Relaxed structures from a DFT study of the etch step (*C)3SiH + CF3(g) → (*C)3Si• + CHF3(g) (CF3• taking H) on 4H-SiC(0001), with one H on each top Si atom

They can include metastable forms, forms that only their symmetry keeps from distorting, and reference structures, such as a clean host or a free molecule. Many lattices were held, and may come from another functional. Learned potentials proposed many of the starting structures, and made any amorphous part.

A slab (49 C, 3 F, 24 H and 48 Si atoms, net moment 1 μB), relaxed in r2SCAN+rVV10 with the first 36 atoms held:
124
Lattice="10.6518 0 0 -5.3259 9.2248 0 0 0 27.5" pbc="T T F"
H 0 0 6
H 5.326 0 6
H 2.663 1.537 6
H 7.989 1.537 6
H 0 3.075 6
H 5.326 3.075 6
H -2.663 4.612 6
H 2.663 4.612 6
H 0 6.15 6
H 5.326 6.15 6
H -2.663 7.687 6
H 2.663 7.687 6
C 0 0 7.098
C 5.326 0 7.098
C 2.663 1.537 7.098
C 7.989 1.537 7.098
C 0 3.075 7.098
C 5.326 3.075 7.098
C -2.663 4.612 7.098
C 2.663 4.612 7.098
C 0 6.15 7.098
C 5.326 6.15 7.098
C -2.663 7.687 7.098
C 2.663 7.687 7.098
Si 3.551 0 7.729
Si 8.877 0 7.729
Si 0.888 1.537 7.729
Si 6.214 1.537 7.729
Si -1.775 3.075 7.729
Si 3.551 3.075 7.729
Si 0.888 4.612 7.729
Si 6.213 4.612 7.729
Si -1.775 6.15 7.729
Si 3.551 6.15 7.729
Si -4.438 7.687 7.729
Si 0.888 7.687 7.729
C 3.551 0 9.615
C 8.877 0 9.615
C 0.888 1.537 9.615
C 6.213 1.537 9.615
C -1.775 3.075 9.615
C 3.55 3.075 9.615
C 0.888 4.612 9.615
C 6.213 4.612 9.615
C -1.775 6.15 9.615
C 3.55 6.15 9.615
C -4.438 7.687 9.615
C 0.888 7.687 9.615
Si 0 0 10.244
Si 5.326 0 10.244
Si 2.663 1.537 10.244
Si 7.989 1.537 10.243
Si 0 3.075 10.243
Si 5.326 3.075 10.243
Si -2.663 4.612 10.243
Si 2.663 4.612 10.244
Si 0 6.15 10.243
Si 5.326 6.15 10.243
Si -2.663 7.687 10.243
Si 2.663 7.687 10.244
C 0 0 12.126
C 5.326 0 12.126
C 2.663 1.537 12.126
C 7.989 1.537 12.126
C 0 3.074 12.125
C 5.325 3.075 12.125
C -2.663 4.612 12.125
C 2.663 4.612 12.126
C 0 6.15 12.125
C 5.325 6.149 12.125
C -2.663 7.687 12.125
C 2.663 7.687 12.126
Si 1.775 0 12.761
Si 7.101 0 12.761
Si -0.888 1.537 12.76
Si 4.438 1.537 12.761
Si 1.775 3.075 12.761
Si 7.101 3.074 12.758
Si -0.887 4.612 12.758
Si 4.438 4.612 12.76
Si -3.551 6.15 12.758
Si 1.775 6.149 12.761
Si -0.888 7.687 12.76
Si 4.438 7.687 12.761
C 7.101 3.074 14.65
C -0.887 4.612 14.649
C -3.551 6.149 14.65
C 1.775 -0.001 14.653
C 7.101 0 14.653
C -0.888 1.537 14.652
C 4.438 1.537 14.653
C 1.775 3.074 14.653
C 4.438 4.612 14.652
C 1.775 6.149 14.653
C -0.888 7.687 14.652
C 4.438 7.687 14.652
Si 0 -0.001 15.271
Si 5.325 -0.001 15.271
Si 2.663 1.537 15.27
Si 7.988 1.537 15.269
Si -0.001 3.075 15.269
Si 5.326 3.075 15.269
Si -2.663 4.612 15.261
Si 2.663 4.612 15.27
Si -0.001 6.149 15.269
Si 5.326 6.149 15.269
Si -2.664 7.686 15.269
Si 2.663 7.687 15.27
H 10.651 -0.001 16.76
H 2.663 1.537 16.76
H 7.988 1.541 16.759
H -0.003 3.077 16.759
H 5.33 3.077 16.76
H -2.659 4.613 16.755
H 2.664 4.612 16.76
H -0.004 6.147 16.76
H 5.329 6.148 16.759
H -2.665 7.681 16.76
H 2.663 7.687 16.76
H -0.001 9.223 16.761
C -2.696 5.252 19.347
F 6.698 5.657 19.397
F -1.863 6.275 19.428
F -2.446 4.358 20.286

A slab (49 C, 3 F, 24 H and 48 Si atoms, net moment 1 μB), relaxed in r2SCAN+rVV10 with the first 36 atoms held:
124
Lattice="10.6518 0 0 -5.3259 9.2248 0 0 0 27.5" pbc="T T F"
H 0 0 6
H 5.326 0 6
H 2.663 1.537 6
H 7.989 1.537 6
H 0 3.075 6
H 5.326 3.075 6
H -2.663 4.612 6
H 2.663 4.612 6
H 0 6.15 6
H 5.326 6.15 6
H -2.663 7.687 6
H 2.663 7.687 6
C 0 0 7.098
C 5.326 0 7.098
C 2.663 1.537 7.098
C 7.989 1.537 7.098
C 0 3.075 7.098
C 5.326 3.075 7.098
C -2.663 4.612 7.098
C 2.663 4.612 7.098
C 0 6.15 7.098
C 5.326 6.15 7.098
C -2.663 7.687 7.098
C 2.663 7.687 7.098
Si 3.551 0 7.729
Si 8.877 0 7.729
Si 0.888 1.537 7.729
Si 6.214 1.537 7.729
Si -1.775 3.075 7.729
Si 3.551 3.075 7.729
Si 0.888 4.612 7.729
Si 6.213 4.612 7.729
Si -1.775 6.15 7.729
Si 3.551 6.15 7.729
Si -4.438 7.687 7.729
Si 0.888 7.687 7.729
C 3.551 0 9.615
C 8.877 0 9.615
C 0.888 1.537 9.615
C 6.213 1.537 9.615
C -1.775 3.075 9.615
C 3.55 3.075 9.615
C 0.888 4.612 9.615
C 6.213 4.612 9.615
C -1.775 6.15 9.615
C 3.55 6.15 9.615
C -4.438 7.687 9.615
C 0.888 7.687 9.615
Si 0 0 10.244
Si 5.326 0 10.244
Si 2.663 1.537 10.244
Si 7.989 1.537 10.243
Si 0 3.075 10.243
Si 5.326 3.075 10.244
Si -2.663 4.612 10.243
Si 2.663 4.612 10.244
Si 0 6.15 10.243
Si 5.326 6.15 10.243
Si -2.663 7.687 10.243
Si 2.663 7.687 10.244
C 0 0 12.126
C 5.325 0 12.126
C 2.663 1.537 12.126
C 7.989 1.537 12.125
C 0 3.075 12.125
C 5.326 3.075 12.126
C -2.663 4.612 12.125
C 2.663 4.612 12.126
C 0 6.15 12.126
C 5.325 6.15 12.125
C -2.663 7.688 12.125
C 2.663 7.687 12.126
Si 1.775 0 12.761
Si 7.101 -0.001 12.759
Si -0.888 1.537 12.76
Si 4.438 1.537 12.761
Si 1.776 3.075 12.76
Si 7.101 3.074 12.759
Si -0.887 4.612 12.759
Si 4.438 4.612 12.761
Si 1.775 6.149 12.761
Si -3.551 6.15 12.759
Si -0.888 7.687 12.761
Si 4.438 7.687 12.761
C -3.552 6.151 14.649
C 1.775 0 14.653
C -0.888 1.537 14.651
C 4.438 1.537 14.653
C 1.776 3.075 14.651
C 7.101 3.074 14.651
C -0.888 4.612 14.651
C 4.438 4.612 14.653
C 1.775 6.149 14.653
C -0.888 7.687 14.652
C 4.438 7.687 14.653
C 1.774 9.223 14.65
Si 0 0 15.271
Si 5.326 -0.001 15.271
Si 2.663 1.537 15.27
Si 7.988 1.536 15.265
Si 0.001 3.074 15.265
Si 5.326 3.075 15.271
Si -2.664 4.613 15.263
Si 2.663 4.612 15.271
Si 0 6.149 15.271
Si 5.326 6.15 15.27
Si -2.663 7.687 15.27
Si 2.663 7.687 15.27
H -0.002 0.002 16.761
H 5.327 0 16.76
H 2.662 1.538 16.76
H 7.984 1.529 16.755
H 0.009 3.074 16.755
H 5.329 3.075 16.761
H -2.669 4.622 16.753
H 2.662 4.611 16.76
H -0.002 6.147 16.761
H 5.328 6.149 16.76
H -2.664 7.685 16.76
H 2.662 7.688 16.76
C -1.786 3.099 18.873
F -1.135 4.187 19.246
F 9.483 2.008 19.293
F 7.612 3.127 19.291

A slab (49 C, 3 F, 24 H and 48 Si atoms, net moment 1 μB), relaxed in r2SCAN+rVV10 with the first 36 atoms held:
124
Lattice="10.6518 0 0 -5.3259 9.2248 0 0 0 27.5" pbc="T T F"
H 0 0 6
H 5.326 0 6
H 2.663 1.537 6
H 7.989 1.537 6
H 0 3.075 6
H 5.326 3.075 6
H -2.663 4.612 6
H 2.663 4.612 6
H 0 6.15 6
H 5.326 6.15 6
H -2.663 7.687 6
H 2.663 7.687 6
C 0 0 7.098
C 5.326 0 7.098
C 2.663 1.537 7.098
C 7.989 1.537 7.098
C 0 3.075 7.098
C 5.326 3.075 7.098
C -2.663 4.612 7.098
C 2.663 4.612 7.098
C 0 6.15 7.098
C 5.326 6.15 7.098
C -2.663 7.687 7.098
C 2.663 7.687 7.098
Si 3.551 0 7.729
Si 8.877 0 7.729
Si 0.888 1.537 7.729
Si 6.214 1.537 7.729
Si -1.775 3.075 7.729
Si 3.551 3.075 7.729
Si 0.888 4.612 7.729
Si 6.213 4.612 7.729
Si -1.775 6.15 7.729
Si 3.551 6.15 7.729
Si -4.438 7.687 7.729
Si 0.888 7.687 7.729
C 3.551 0 9.615
C 8.877 0 9.615
C 0.888 1.537 9.615
C 6.214 1.538 9.615
C -1.775 3.075 9.615
C 3.55 3.075 9.615
C 0.887 4.612 9.615
C 6.214 4.612 9.615
C -1.775 6.15 9.615
C 3.55 6.15 9.615
C -4.438 7.687 9.615
C 0.888 7.688 9.615
Si 0 0 10.245
Si 5.326 0 10.245
Si 2.663 1.537 10.244
Si 7.99 1.537 10.243
Si 0 3.074 10.243
Si 5.325 3.075 10.243
Si -2.663 4.612 10.242
Si 2.663 4.612 10.245
Si 5.325 6.149 10.243
Si 0 6.151 10.243
Si -2.662 7.688 10.243
Si 2.663 7.687 10.244
C 0.001 -0.001 12.127
C 5.326 0.001 12.127
C 2.663 1.538 12.127
C 7.99 1.537 12.125
C 0 3.073 12.125
C 5.325 3.076 12.125
C -2.663 4.612 12.125
C 2.662 4.612 12.127
C 5.325 6.149 12.125
C 0 6.151 12.125
C -2.661 7.688 12.125
C 2.663 7.687 12.127
Si 1.776 0 12.763
Si 7.102 0 12.762
Si -0.887 1.537 12.761
Si 4.438 1.538 12.763
Si 1.775 3.075 12.763
Si 7.1 3.073 12.755
Si -0.885 4.612 12.755
Si 4.437 4.612 12.761
Si -3.552 6.152 12.755
Si 1.775 6.15 12.763
Si -0.887 7.688 12.762
Si 4.438 7.687 12.762
C -0.879 4.612 14.65
C -3.555 6.157 14.65
C 1.776 0 14.654
C 7.102 0 14.654
C -0.887 1.537 14.653
C 4.438 1.538 14.654
C 1.775 3.075 14.654
C 7.097 3.067 14.65
C 4.438 4.612 14.653
C 1.775 6.15 14.654
C -0.887 7.687 14.653
C 4.438 7.687 14.654
Si -2.663 4.612 15.235
Si 0 0 15.273
Si 5.326 0.001 15.273
Si 2.663 1.538 15.273
Si 7.99 1.535 15.273
Si 0.001 3.073 15.274
Si 5.324 3.075 15.274
Si 2.663 4.612 15.273
Si 5.323 6.15 15.273
Si 0.001 6.152 15.274
Si -2.661 7.689 15.274
Si 2.663 7.687 15.273
H -0.001 0.002 16.763
H 2.663 1.537 16.763
H 7.989 1.541 16.763
H -0.005 3.077 16.764
H 5.33 3.078 16.764
H 2.667 4.613 16.763
H -0.003 6.148 16.763
H 5.329 6.148 16.763
H -2.663 7.682 16.764
H 2.663 7.687 16.762
H 0 9.223 16.763
H -2.635 4.608 18.076
C -2.631 4.611 19.174
F 8.493 3.449 19.647
F 6.78 4.787 19.648
F -1.857 5.601 19.639

A slab (49 C, 3 F, 24 H and 48 Si atoms, net moment 1 μB), relaxed in r2SCAN+rVV10 with the first 36 atoms held:
124
Lattice="10.6518 0 0 -5.3259 9.2248 0 0 0 27.5" pbc="T T F"
H 0 0 6
H 5.326 0 6
H 2.663 1.537 6
H 7.989 1.537 6
H 0 3.075 6
H 5.326 3.075 6
H -2.663 4.612 6
H 2.663 4.612 6
H 0 6.15 6
H 5.326 6.15 6
H -2.663 7.687 6
H 2.663 7.687 6
C 0 0 7.098
C 5.326 0 7.098
C 2.663 1.537 7.098
C 7.989 1.537 7.098
C 0 3.075 7.098
C 5.326 3.075 7.098
C -2.663 4.612 7.098
C 2.663 4.612 7.098
C 0 6.15 7.098
C 5.326 6.15 7.098
C -2.663 7.687 7.098
C 2.663 7.687 7.098
Si 3.551 0 7.729
Si 8.877 0 7.729
Si 0.888 1.537 7.729
Si 6.214 1.537 7.729
Si -1.775 3.075 7.729
Si 3.551 3.075 7.729
Si 0.888 4.612 7.729
Si 6.213 4.612 7.729
Si -1.775 6.15 7.729
Si 3.551 6.15 7.729
Si -4.438 7.687 7.729
Si 0.888 7.687 7.729
C 3.551 0 9.615
C 8.877 0 9.615
C 0.888 1.537 9.615
C 6.214 1.537 9.615
C -1.775 3.075 9.615
C 3.55 3.075 9.615
C 0.888 4.612 9.615
C 6.213 4.612 9.615
C -1.775 6.15 9.615
C 3.55 6.15 9.615
C -4.438 7.687 9.615
C 0.888 7.688 9.615
Si 0 0 10.244
Si 5.326 0 10.244
Si 2.663 1.537 10.244
Si 7.989 1.537 10.243
Si 0 3.074 10.243
Si 5.325 3.075 10.243
Si -2.663 4.612 10.242
Si 2.663 4.612 10.244
Si 5.325 6.15 10.243
Si 0 6.15 10.243
Si -2.663 7.688 10.243
Si 2.663 7.687 10.244
C 0 0 12.127
C 5.326 0 12.127
C 2.663 1.537 12.126
C 7.989 1.537 12.125
C 0 3.074 12.125
C 5.325 3.075 12.125
C -2.663 4.612 12.124
C 2.663 4.612 12.127
C 5.325 6.15 12.125
C 0 6.15 12.125
C -2.663 7.688 12.125
C 2.663 7.687 12.126
Si 1.775 0 12.761
Si 7.101 0 12.761
Si -0.888 1.537 12.76
Si 4.438 1.537 12.761
Si 1.775 3.075 12.761
Si 7.101 3.074 12.756
Si -0.887 4.612 12.757
Si 4.438 4.612 12.76
Si 1.775 6.15 12.761
Si -3.551 6.15 12.756
Si -0.888 7.687 12.76
Si 4.438 7.687 12.761
C 7.1 3.073 14.647
C -0.886 4.612 14.647
C -3.552 6.151 14.647
C 1.776 -0.001 14.653
C 7.101 0 14.653
C -0.888 1.537 14.652
C 4.438 1.538 14.653
C 1.775 3.075 14.653
C 4.438 4.612 14.652
C 1.775 6.15 14.653
C -0.888 7.687 14.652
C 4.438 7.687 14.653
Si 0 0 15.27
Si 5.326 0 15.271
Si 2.663 1.537 15.27
Si 7.989 1.538 15.269
Si -0.001 3.075 15.269
Si 5.327 3.075 15.269
Si -2.663 4.612 15.251
Si 2.663 4.612 15.271
Si -0.001 6.149 15.269
Si 5.326 6.149 15.269
Si -2.663 7.686 15.269
Si 2.663 7.687 15.271
H 7.986 4.611 16.745
H 0 0 16.76
H 5.326 0 16.76
H 2.663 1.537 16.76
H 7.987 1.545 16.759
H -0.006 3.079 16.759
H 5.333 3.078 16.759
H 2.662 4.612 16.76
H -0.006 6.145 16.759
H 5.332 6.147 16.759
H -2.664 7.68 16.76
H 2.663 7.687 16.76
C -2.678 4.638 19.075
F -2.035 3.553 19.473
F 6.717 4.62 19.486
F -2.06 5.734 19.482
